Relaxed structures: P-4m2 Ga2AsP(100) [zincblende (110)] on Amm2 BaTiO3(010)

1 cell of Ga2AsP(100) on 1 of BaTiO3(010), with [010] along [100]; the film is strained by +2.2% and +1.5% in the plane and −0.9% along its normal. The learned potential PET-MAD placed the film on the substrate, for up to three pairs of terminations. DFT then relaxed up to 6 Å on each side of the interface, with the rest of the substrate held and the rest of the film rigid, and the same atoms of each slab alone.

The interface (6 As, 7 Ba, 12 Ga, 21 O, 6 P and 7 Ti atoms), relaxed in r2SCAN+rVV10:
59
Lattice="3.9716 0 0 0 5.6833 0 0 0 56" pbc="T T F"
O 1.984 1.417 6.652
Ba 0.003 0.006 7.712
O 3.967 3.015 7.809
Ti 1.995 2.628 7.895
O 1.982 4.432 9.195
O 1.986 1.513 9.315
O 3.968 0.065 10.645
Ti 1.992 5.599 10.641
Ba 0.003 2.854 10.694
O 1.986 1.513 12.105
O 1.986 4.354 12.058
Ba 0 0.007 13.499
Ti 1.986 2.783 13.499
O 0 2.919 13.499
O 1.986 1.513 14.893
O 1.986 4.354 14.939
O 0 0.078 16.333
Ba 0 2.849 16.333
Ti 1.986 5.625 16.333
O 1.986 4.354 17.727
O 1.986 1.513 17.773
Ba 0 0.007 19.167
Ti 1.986 2.783 19.167
O 0 2.919 19.167
O 1.993 1.521 20.556
O 1.995 4.355 20.657
O 0.046 0.089 22.018
Ba 3.952 2.882 21.951
Ti 1.912 5.644 22.038
O 2.003 1.541 23.373
O 2.021 4.491 23.533
Ti 1.916 2.795 24.658
O 0.047 3.004 24.656
Ba 3.957 0.133 25.104
O 2.028 1.711 26.131
P 0.089 3.945 27.743
Ga 2.072 2.629 27.869
As 2.076 0.998 29.683
Ga 0.089 5.23 29.7
Ga 2.073 2.504 31.62
P 0.088 3.858 31.649
As 2.07 1.016 33.57
Ga 0.085 5.251 33.568
Ga 2.073 2.494 35.509
P 0.086 3.856 35.507
As 2.07 1.016 37.448
Ga 0.085 5.251 37.446
Ga 2.073 2.494 39.387
P 0.086 3.856 39.385
As 2.07 1.016 41.326
Ga 0.085 5.251 41.324
Ga 2.073 2.494 43.266
P 0.086 3.856 43.263
As 2.072 1.046 45.228
Ga 0.088 5.265 45.178
P 0.085 3.847 47.115
Ga 2.073 2.49 47.244
Ga 0.079 5.656 48.61
As 2.064 1.157 49.328

The strained slab of P-4m2 Ga2AsP(100) [zincblende (110)] alone (6 As, 12 Ga and 6 P atoms), relaxed in r2SCAN+rVV10:
24
Lattice="3.9716 0 0 0 5.6833 0 0 0 35.84" pbc="T T F"
P 0.077 3.988 7.068
Ga 2.061 2.855 7.601
As 2.067 0.987 9.127
Ga 0.082 5.226 9.096
Ga 2.063 2.49 11.084
P 0.078 3.858 11.076
As 2.061 0.998 13.014
Ga 0.076 5.233 13.013
Ga 2.064 2.476 14.954
P 0.077 3.838 14.951
As 2.061 0.998 16.893
Ga 0.076 5.233 16.891
Ga 2.064 2.476 18.832
P 0.077 3.838 18.829
As 2.061 0.998 20.771
Ga 0.076 5.233 20.769
Ga 2.064 2.476 22.71
P 0.077 3.838 22.708
Ga 0.078 5.247 24.622
As 2.062 1.028 24.672
P 0.075 3.829 26.56
Ga 2.064 2.473 26.688
Ga 0.069 5.638 28.054
As 2.054 1.139 28.772

The interface (6 As, 7 Ba, 12 Ga, 21 O, 6 P and 7 Ti atoms), relaxed in r2SCAN+rVV10:
59
Lattice="3.9716 0 0 0 5.6833 0 0 0 56" pbc="T T F"
O 1.984 1.417 6.715
Ba 0.003 0.006 7.774
O 3.967 3.015 7.872
Ti 1.995 2.628 7.957
O 1.982 4.432 9.258
O 1.986 1.513 9.377
O 3.968 0.065 10.707
Ti 1.992 5.599 10.704
Ba 0.003 2.854 10.757
O 1.986 4.354 12.121
O 1.986 1.513 12.167
Ba 0 0.007 13.561
Ti 1.986 2.783 13.561
O 0 2.919 13.561
O 1.986 1.513 14.955
O 1.986 4.354 15.002
O 0 0.078 16.395
Ba 0 2.849 16.395
Ti 1.986 5.625 16.395
O 1.986 1.513 17.836
O 1.986 4.354 17.789
Ba 0 0.007 19.23
Ti 1.986 2.783 19.23
O 0 2.919 19.23
O 1.993 1.523 20.619
O 1.994 4.358 20.715
Ba 3.952 2.883 22.02
O 0.043 0.092 22.079
Ti 1.916 5.644 22.095
O 2.001 1.54 23.447
O 2.016 4.482 23.581
Ti 1.913 2.794 24.747
O 0.046 2.995 24.715
Ba 3.952 0.147 25.094
O 2.027 1.698 26.211
As 0.107 3.998 27.757
Ga 2.086 2.584 27.978
Ga 0.101 5.378 29.742
P 2.086 1.048 29.776
Ga 2.082 2.46 31.701
As 0.096 3.91 31.703
P 2.083 1.069 33.639
Ga 0.098 5.389 33.641
Ga 2.082 2.464 35.578
As 0.095 3.912 35.58
P 2.083 1.069 37.517
Ga 0.098 5.389 37.52
Ga 2.082 2.464 39.456
As 0.095 3.912 39.458
P 2.083 1.069 41.395
Ga 0.098 5.389 41.398
Ga 2.082 2.464 43.334
As 0.095 3.912 43.337
P 2.082 1.088 45.271
Ga 0.097 5.402 45.267
Ga 2.081 2.455 47.25
As 0.094 3.898 47.222
Ga 0.09 0.082 48.749
P 2.075 1.217 49.279

The strained slab of P-4m2 Ga2AsP(100) [zincblende (110)] alone (6 As, 12 Ga and 6 P atoms), relaxed in r2SCAN+rVV10:
24
Lattice="3.9716 0 0 0 5.6833 0 0 0 35.84" pbc="T T F"
As 0.082 4.03 7.066
Ga 2.068 2.854 7.799
Ga 0.084 5.367 9.149
P 2.07 1.039 9.275
Ga 2.07 2.452 11.218
As 0.084 3.916 11.163
P 2.068 1.051 13.131
Ga 0.083 5.371 13.134
Ga 2.067 2.446 15.071
As 0.08 3.894 15.073
P 2.068 1.051 17.009
Ga 0.083 5.371 17.012
Ga 2.067 2.446 18.949
As 0.08 3.894 18.951
P 2.068 1.051 20.888
Ga 0.083 5.371 20.89
Ga 2.067 2.446 22.827
As 0.08 3.894 22.829
P 2.067 1.069 24.763
Ga 0.083 5.384 24.759
Ga 2.066 2.436 26.742
As 0.079 3.88 26.715
Ga 0.075 0.063 28.241
P 2.06 1.199 28.771
